Relaxed surfaces of Al5Tm3O12 (Pm)

Miller indices refer to the conventional cell with roughly a = 5.2 Å, b = 7.2 Å, c = 5.0 Å, beta = 90.3°. A slab's termination, or an adsorbate's site, needn't be the most stable one. Unless it was free, the lattice is the bulk crystal's, which may come from another functional.

A (12-1) slab (20 Al, 48 O and 12 Tm atoms), relaxed in r2SCAN with the first 32 atoms held:
80
Lattice="7.0926 0 0 0.2901 10.4438 0 0 0 25.2496" pbc="T T F"
O 3.503 5.256 10.774
O 6.904 0.422 11.17
Tm 0.16 2.584 11.221
Al 3.563 2.497 11.307
Al 1.739 5.07 11.309
Al 5.43 10.327 11.345
Al 5.19 4.981 11.419
O 3.612 9.794 11.426
Al 1.789 10.215 11.432
Tm 3.27 7.557 11.465
Tm 6.906 7.455 11.566
O 7.013 4.978 11.841
O 2.193 3.4 12.23
O 5.051 6.655 12.35
O 4.536 1.403 12.379
O 1.422 8.645 12.355
O 2.1 6.123 12.871
O 4.823 4.026 12.97
O 5.885 9.373 12.996
O 1.47 0.636 13.13
O 6.904 2.592 13.384
O 3.503 8.202 13.78
Tm 3.851 10.364 13.832
Al 5.14 2.406 13.919
Al 7.255 10.277 13.917
Al 1.499 2.317 14.03
O 7.013 7.13 14.037
Al 5.19 7.551 14.042
Al 1.739 7.663 13.956
Tm 6.672 4.894 14.076
Tm 3.215 4.791 14.176
O 3.322 2.314 14.451
O 5.235 9.411 7.832
O 1.745 0.719 7.906
O 1.589 5.79 8.011
O 5.7 4.208 8.051
O 7.248 8.008 8.195
O 3.382 3.004 8.531
Tm 3.684 5.171 8.607
Al 7.145 5.083 8.712
Tm 7.127 10.251 8.734
Al 1.724 2.256 8.806
Al 1.678 7.45 8.841
Al 5.539 7.894 8.76
O 6.953 2.062 8.907
Al 5.213 2.629 8.9
O 3.597 7.51 8.873
Tm 3.555 10.097 8.884
O 5.895 6.17 9.627
O 4.788 0.952 9.706
O 1.122 4.013 9.792
O 1.729 9.198 9.803
O 5.721 8.777 10.362
O 2.158 1.548 10.509
O 1.467 6.674 10.459
O 5.115 3.32 10.609
O 5.609 0.751 14.857
O 4.884 5.997 14.937
O 1.107 9.15 14.935
O 1.339 3.96 14.952
O 5.556 3.506 15.607
O 2.163 6.649 15.606
O 1.17 1.323 15.655
O 5.17 8.536 15.812
O 3.217 0.007 16.083
Al 1.736 10.043 16.379
Tm 7.228 7.709 16.481
Al 5.326 10.296 16.482
O 3.345 4.463 16.566
Al 1.509 4.711 16.615
Al 5.051 5.225 16.564
Al 3.493 7.569 16.613
Tm 3.092 2.267 16.663
O 6.976 5.525 16.695
Tm 6.699 2.135 16.852
O 7.073 10.073 17.064
O 2.152 8.541 17.282
O 4.821 1.356 17.509
O 4.608 6.617 17.541
O 1.282 3.232 17.607

A (100) slab (10 Al, 24 O and 6 Tm atoms), relaxed in r2SCAN with the first 16 atoms held:
40
Lattice="5.0477 0 0 0 7.3096 0 0 0 25.0445" pbc="T T F"
O 0.04 0 10.601
Tm 2.056 3.655 10.807
Al 4.685 1.819 11.007
Al 4.685 5.491 11.007
O 4.19 3.655 11.271
Tm 2.19 0 11.471
O 1.085 2.117 12.154
O 1.085 5.192 12.154
O 3.65 1.291 12.891
O 3.65 6.018 12.891
Tm 4.612 3.655 13.397
O 1.312 0 13.59
Al 1.987 1.802 13.792
O 2.482 3.655 13.83
Al 1.987 5.508 13.792
Al 4.573 0 13.903
O 3.96 1.427 7.83
O 3.96 5.883 7.83
O 1.56 0 8.242
Tm 4.681 3.655 8.196
O 2.533 3.655 8.291
Al 4.832 0 8.545
Al 2.341 1.673 8.618
Al 2.341 5.637 8.618
O 0.724 2.286 9.479
O 0.724 5.024 9.479
O 3.049 1.602 10.248
O 3.049 5.708 10.248
O 0.429 2.273 14.718
O 0.429 5.037 14.718
O 2.755 1.543 15.499
O 2.755 5.766 15.499
O 4.72 0 15.71
Al 4.408 1.936 16.139
Al 4.408 5.374 16.139
Tm 1.719 3.655 16.237
O 3.873 3.655 16.487
Tm 1.571 0 16.695
O 0.708 1.866 17.309
O 0.708 5.443 17.309
